Crystal record: LiRu3C (Pm-3m)

LiRu3C was derived from MgFe3C (Pm-3m; itself a constructed crystal) by replacing Mg by Li, then replacing Fe by Ru.

The geometry is from PBEsol (VASP, 520 eV cutoff) under symmetry constraints. Values from the machine-learned potential SevenNet-l3i5 and r2SCAN (GPAW) follow a separate relaxation.

Computing times, on virtual CPUs of a shared Intel Xeon server
Method | k-points | One run
PBEsol (VASP) | 10×10×10 | not given
r2SCAN (GPAW) | 10×10×10 | 2.7 min on 2 CPUs
MS-PBEl (VASP) | 10×10×10 | not given
RPA@PBEsol (VASP) | n/a | not given
SevenNet-l3i5 | n/a | under 1 s on 1 CPU
PBEsol+DMFT (w2dynamics) | 16×16×16 | not given
One run is the wall time to compute the 5-atom cell from scratch, at fixed geometry with those k-points, plus any analysis of its bands, orbitals and charges, which differs between methods. The RPA's time for a cell covers about twenty starts of its program, on the primitive cell and several k-meshes, which count as one run. DMFT's k-points and times are for primitive cells, which can have fewer atoms, and one run covers its bands and all the iterations of its loop.

The formation energy's elemental references include diamond-cubic C. The density of states is a broadened average over interpolated bands, and can be 20% or more from the value at the Fermi level itself.

Property | PBEsol | SevenNet-l3i5 | r2SCAN
Formation energy (eV/atom) | 0.306 | 0.208 | 0.287
Volume per atom (Å³) | 12.48 | 12.79 | 12.69
Bulk modulus (GPa) | 233 | 253 | 221
Density of states at E_F (states/eV per atom) | 1.27 | n/a | 1.27
Shear modulus (GPa) | 108 | 42 | 98
Debye temperature from elasticity (K) | 508 | 322 | 485

It has no band gap in PBEsol, and the states at the Fermi level are mainly Ru d. The hybrid HSE06 in the program VASP has no result, as it failed a test of convergence. Dynamical mean-field theory (PBEsol+DMFT in w2dynamics; U = 4.7 eV and J = 0.62 eV on Ru d) describes the paramagnet at 600 K. Such results depend on U and J. The paramagnet is a Fermi liquid. It has a mass enhancement of 1.4 and no large unscreened d moment.

At 0 K, PBEsol finds it unstable, with imaginary vibration at the zone centre (down to 83i cm⁻¹). In PBEsol it is unstable against its elements. The RPA's numerical error is about 5 meV per atom in a crystal with a clear gap and 15 in one without (40 in a magnetic metal), or at times three times that, so it doesn't resolve smaller differences. In RPA@PBEsol (VASP), at the PBEsol geometry and so with some strain energy, this crystal's formation energy from the elements is 0.353 eV/atom.

The crystal is cubic (Pm-3m). Its primitive cell in JSON:
{"lattice_angstrom": [[3.9669, 0.0, 0.0], [0.0, 3.9669, 0.0], [0.0, 0.0, 3.9669]], "species": ["C", "Li", "Ru", "Ru", "Ru"], "fractional": [[0.5, 0.5, 0.5], [0.0, 0.0, 0.0], [0.0, 0.5, 0.5], [0.5, 0.0, 0.5], [0.5, 0.5, 0.0]]}